Relaxed structures from a DFT study of the aqueous equilibrium [Cu(SO4)(H2O)2]⁻ + SO4²⁻ ⇌ [Cu(SO4)2]³⁻ + 2 H2O; ligand, in any protonation state: sulfate

They can include metastable forms and fragments. Learned potentials proposed many of the starting structures.

A dissolved species (1 Cu, 8 O and 2 S atoms, charge -3, singlet), relaxed in B3LYP-D4 in a continuum of water:
11
pbc="F F F"
Cu 0.546 0.491 -0.69
O 1.229 -0.834 2.271
S 1.844 0.481 1.997
O 2.009 0.629 0.474
O 0.983 1.581 2.479
O 3.202 0.571 2.567
O -0.848 0.41 -1.942
S -1.99 -0.612 -1.812
O -2.688 -0.367 -0.532
O -2.882 -0.381 -2.965
O -1.405 -1.969 -1.846

A dissolved species (1 Cu, 8 O and 2 S atoms, charge -3, singlet), relaxed in B3LYP-D4 in a continuum of water:
11
pbc="F F F"
Cu 0.132 -0.811 0.41
O -1.046 2.141 1.494
S -0.285 1.322 2.46
O -0.445 -0.157 2.069
O 1.154 1.658 2.422
O -0.833 1.448 3.824
O -1.214 -1.3 -2.641
S 0.249 -1.104 -2.569
O 0.732 -1.582 -1.19
O 0.954 -1.938 -3.562
O 0.602 0.323 -2.716

A dissolved species (1 Cu, 8 O and 2 S atoms, charge -3, singlet), relaxed in B3LYP-D4 in a continuum of water:
11
pbc="F F F"
Cu 0.055 -0.078 0.208
O -1.329 0.965 0.924
S -2.804 0.535 0.875
O -3.209 0.428 -0.542
O -2.932 -0.767 1.562
O -3.562 1.591 1.574
O 2.514 0.413 -2.048
S 2.789 -0.515 -0.931
O 1.455 -1.125 -0.47
O 3.393 0.198 0.214
O 3.63 -1.647 -1.365

A dissolved species (1 Cu, 8 O and 2 S atoms, charge -3, singlet), relaxed in B3LYP-D4 in a continuum of water:
11
pbc="F F F"
Cu 0.246 0.871 0.252
O -0.77 1.618 -1.135
S -2.018 0.919 -1.701
O -3.023 0.82 -0.622
O -2.497 1.769 -2.808
O -1.621 -0.421 -2.18
O 1.296 0.238 1.671
S 1.952 -1.153 1.634
O 2.889 -1.192 0.492
O 2.661 -1.306 2.919
O 0.886 -2.164 1.48

A dissolved species (1 Cu, 8 O and 2 S atoms, charge -3, singlet), relaxed in B3LYP-D4 in a continuum of water:
11
pbc="F F F"
Cu 0.28 0.025 0.437
O 1.793 -0.674 -0.422
S 1.789 -2.058 -1.092
O 3.107 -2.204 -1.739
O 1.588 -3.079 -0.043
O 0.693 -2.093 -2.082
O -1.197 0.72 1.358
S -1.864 2.052 0.974
O -0.87 3.132 1.14
O -3.003 2.22 1.898
O -2.316 1.958 -0.43

A dissolved species (1 Cu, 8 O and 2 S atoms, charge -3, singlet), relaxed in B3LYP-D4 in a continuum of water:
11
pbc="F F F"
Cu 0.266 -0.155 0.591
O 1.831 -0.733 -0.26
S 2.606 0.123 -1.275
O 1.669 0.556 -2.332
O 3.668 -0.747 -1.817
O 3.175 1.286 -0.563
O -1.269 0.383 1.523
S -2.678 -0.081 1.117
O -3.616 0.631 2.007
O -2.757 -1.544 1.309
O -2.896 0.281 -0.299

A dissolved species with 12 outer waters (1 Cu, 24 H, 20 O and 2 S atoms, charge -3, singlet), relaxed in B3LYP-D4 in a continuum of water:
47
pbc="F F F"
Cu 1.49 1.261 -0.431
O 1.613 -0.998 2.116
S 1.885 0.428 2.416
O 2.473 1.079 1.165
O 0.629 1.124 2.763
O 2.888 0.561 3.48
O 0.411 1.471 -1.983
S -0.83 0.595 -2.066
O -1.686 0.887 -0.895
O -1.529 0.927 -3.321
O -0.404 -0.821 -2.06
O -1.786 -0.205 3.43
H -0.936 0.182 3.138
H -2.053 -0.827 2.72
O 5.238 -0.948 3.036
H 4.471 -0.4 3.309
H 4.81 -1.73 2.621
O 5.232 0.62 0.659
H 4.28 0.824 0.75
H 5.407 0.064 1.449
O -2.029 -2.777 -3.3
H -2.818 -2.2 -3.382
H -1.381 -2.177 -2.877
O -0.681 3.233 -4.637
H -1.003 2.422 -4.184
H -1.358 3.427 -5.301
O 3.636 -2.832 1.72
H 2.881 -2.21 1.847
H 3.39 -3.626 2.218
O -4.022 -0.5 -0.467
H -3.666 -1.173 0.154
H -3.242 0.082 -0.607
O -3.98 -0.707 -3.282
H -3.25 -0.069 -3.403
H -4.115 -0.727 -2.308
O -1.057 2.664 1.14
H -0.426 2.176 1.711
H -1.326 2.007 0.462
O -0.132 -2.179 0.32
H 0.479 -1.685 0.91
H -0.177 -1.662 -0.515
O -2.586 -2.024 1.399
H -2.828 -2.9 1.734
H -1.684 -2.135 0.987
O -0.01 4.222 -0.947
H -0.335 3.778 -0.131
H 0.121 3.475 -1.557

A dissolved species with 12 outer waters (1 Cu, 28 H, 22 O and 2 S atoms, charge -3, singlet), relaxed in B3LYP-D4 in a continuum of water:
53
pbc="F F F"
Cu -1.117 1.066 0.627
O -1.091 0.708 -3.775
S -0.531 1.031 -2.441
O -1.488 0.597 -1.388
O -0.285 2.494 -2.326
O 0.763 0.304 -2.264
O -1.094 -0.16 2.17
S -0.675 -1.601 1.992
O -1.04 -2.324 3.234
O 0.803 -1.644 1.802
O -1.355 -2.177 0.823
O -0.522 3.041 0.35
O 2.134 0.224 0.155
H 0.381 3.029 0.767
H -0.368 3.049 -0.624
H 1.65 -0.425 0.707
H 1.633 0.265 -0.689
O 0.668 1.413 3.788
H -0.021 0.928 3.288
H 1.329 0.71 3.984
O 0.741 -2.493 -2.45
H 0.739 -1.516 -2.377
H 1.122 -2.809 -1.601
O 1.248 3.582 -4.404
H 0.703 3.268 -3.648
H 1 2.973 -5.125
O 2.874 1.119 -3.902
H 2.181 0.786 -3.289
H 2.647 2.063 -3.998
O 2.297 -0.854 4.057
H 1.893 -1.16 3.217
H 1.729 -1.281 4.737
O 0.301 -2.047 5.625
H -0.226 -2.125 4.795
H -0.153 -1.365 6.143
O -3.833 0.864 -4.113
H -3.964 0.971 -5.066
H -2.856 0.815 -4.001
O 1.856 2.59 1.559
H 2.019 1.768 1.033
H 1.476 2.246 2.403
O 0.696 1.058 -5.913
H 1.536 0.882 -5.447
H 0.019 0.902 -5.218
O -3.714 -2.04 3.943
H -2.749 -2.127 3.764
H -3.81 -1.168 4.353
O 1.805 -3.441 -0.03
H 2.766 -3.32 -0.014
H 1.462 -2.822 0.655
O -4.177 -1.91 1.126
H -4.171 -1.934 2.106
H -3.229 -2.003 0.9
